Relaxed surfaces of MoIn31Se40S8 (P1)

Miller indices refer to the conventional cell with roughly a = 10.3 Å, b = 15.6 Å, c = 15.8 Å, alpha = 90.0°, beta = 103.5°, gamma = 55.3°. A slab's termination, or an adsorbate's site, needn't be the most stable one. Unless it was free, the lattice is the bulk crystal's, which may come from another functional.

A (001) slab (31 In, 1 Mo, 8 S and 40 Se atoms, net moment 2.3 μB), relaxed in r2SCAN+rVV10 with the first 40 atoms held:
80
Lattice="10.2775 0 0 -1.3592 12.838 0 0 0 29.7577" pbc="T T F"
In 9.666 0.417 11.826
In 1.598 3.646 11.822
In 3.834 6.856 11.834
In 6.053 10.05 11.835
Se 0.353 11.642 11.887
Se 3.954 2.032 11.957
Se 6.157 5.239 12.003
Se 8.393 8.423 11.953
In 5.924 0.588 13.034
In 8.167 3.822 13.001
In 0.137 7.076 13.04
In 2.391 10.224 13.021
Se 0.036 2.348 13.543
Se 2.246 5.627 13.583
Se 4.468 8.784 13.62
Se 6.67 11.959 13.582
Se 0.479 9.267 14.683
Se 2.617 12.36 14.677
Se 6.892 2.334 14.892
Se 9.121 5.549 14.886
Se 2.891 2.788 15.838
Se 5.124 5.946 15.793
Se 7.328 9.138 15.824
Se -0.7 12.372 15.878
In 4.935 1.316 16.599
In 7.159 4.538 16.592
In 9.399 7.732 16.606
Mo 1.378 10.933 16.565
Se 3.446 9.496 17.394
Se 1.233 6.297 17.494
In 5.698 7.93 17.543
Se 5.661 12.679 17.496
In 1.273 1.46 17.58
Se 9.256 3.077 17.559
In 3.525 4.69 17.578
In 7.994 11.115 17.578
S 0.008 9.722 18.297
S 2.031 12.642 18.296
S 5.678 3.182 18.491
S 7.918 6.399 18.495
Se 2.508 7.364 7.062
Se 4.805 1.437 8.243
Se 1.28 11.102 8.234
Se 7.03 4.599 8.254
Se 9.018 7.925 8.26
In 2.982 9.199 8.757
In 0.951 6.614 8.967
In 8.971 3.309 9.348
In 6.701 0.077 9.365
Se 0.752 1.798 9.728
Se 7.49 11.485 9.784
Se 3.007 4.936 9.903
Se 5.253 8.326 9.876
In -0.467 9.839 10.004
In 3.204 0.147 10.075
In 5.278 3.467 10.061
In 7.535 6.653 10.078
S -0.465 5.21 10.815
S 1.655 8.316 10.885
S 7.513 1.958 10.979
S 3.927 11.607 11.033
In 7.657 1.78 19.429
In 2.11 8.029 19.366
In 4.254 11.286 19.383
Se 10.077 0.038 19.521
Se 2.112 3.222 19.491
In -0.206 4.856 19.474
Se 4.377 6.46 19.474
Se 6.653 9.736 19.498
In 0.71 11.668 20.336
In 8.2 7.835 20.618
Se 6.069 0.439 21.119
Se 0.338 6.948 21.117
Se 2.612 9.988 21.087
Se 8.387 3.637 21.21
In 3.87 1.942 21.304
In 6.15 5.056 21.433
Se 2.124 0.389 22.372
Se 6.738 7.262 22.574
Se 4.309 3.958 22.745

A (001) slab (31 In, 1 Mo, 8 S and 40 Se atoms, net moment 1.9 μB), relaxed in r2SCAN+rVV10 with the first 32 atoms held:
80
Lattice="10.2775 0 0 -1.3592 12.838 0 0 0 28.8282" pbc="T T F"
In 5.924 0.588 12.103
In 8.167 3.822 12.07
In 0.137 7.076 12.109
In 2.391 10.224 12.09
Se 0.036 2.348 12.613
Se 2.246 5.627 12.652
Se 4.468 8.784 12.69
Se 6.67 11.959 12.651
Se 2.617 12.36 13.746
Se 0.479 9.267 13.753
Se 6.892 2.334 13.962
Se 9.121 5.549 13.956
Se 2.891 2.788 14.907
Se 5.124 5.946 14.862
Se 7.328 9.138 14.894
Se -0.7 12.372 14.948
Mo 1.378 10.933 15.635
In 4.935 1.316 15.669
In 7.159 4.538 15.662
In 9.399 7.732 15.675
Se 3.446 9.496 16.463
In 1.273 1.46 16.649
Se 9.256 3.077 16.628
In 3.525 4.69 16.647
Se 1.233 6.297 16.563
In 5.698 7.93 16.612
In 7.994 11.115 16.647
Se 5.661 12.679 16.565
S 0.008 9.722 17.366
S 2.031 12.642 17.365
S 5.678 3.182 17.56
S 7.918 6.399 17.564
Se 4.632 1.592 7.298
Se 7.079 4.632 7.265
Se 9.284 7.829 7.26
Se 1.22 11.036 7.317
In 3.873 10.397 7.488
In 6.668 0.019 8.186
In 8.927 3.325 8.458
In 0.866 6.583 8.498
Se 0.698 1.85 8.81
Se 2.905 5.051 8.814
Se 5.103 8.241 8.868
Se 7.518 11.432 8.909
In 7.421 6.78 9.009
In 3.147 0.181 9.072
In 5.328 3.431 9.102
In -0.433 9.899 9.108
S 7.426 1.941 10.005
S 9.678 5.157 10.079
S 1.548 8.34 10.175
S 3.88 11.669 10.159
In 9.677 0.366 10.926
In 1.619 3.646 10.917
Se 6.107 5.295 10.918
In 3.818 6.872 10.911
Se 8.329 8.454 10.944
In 6.064 10.026 10.904
Se 3.867 2.107 10.962
Se 0.33 11.753 10.956
In 2.131 8.154 18.438
In 4.422 11.264 18.443
In 7.894 1.769 18.494
In -0.376 5.115 18.515
Se 4.358 6.479 18.539
Se 6.654 9.67 18.515
Se 10.051 0.041 18.587
Se 1.9 3.118 18.712
In 0.834 11.707 19.483
In 4.865 2.307 20.084
Se 0.42 7.099 20.192
In 8.587 8.688 20.248
Se 2.811 10.154 20.207
Se 6.518 0.363 20.276
Se 8.464 3.782 20.279
Se 2.353 1.541 20.443
In 6.457 5.524 20.44
Se -1.113 11.096 21.09
Se 4.65 4.221 21.653
Se 6.889 7.613 21.773
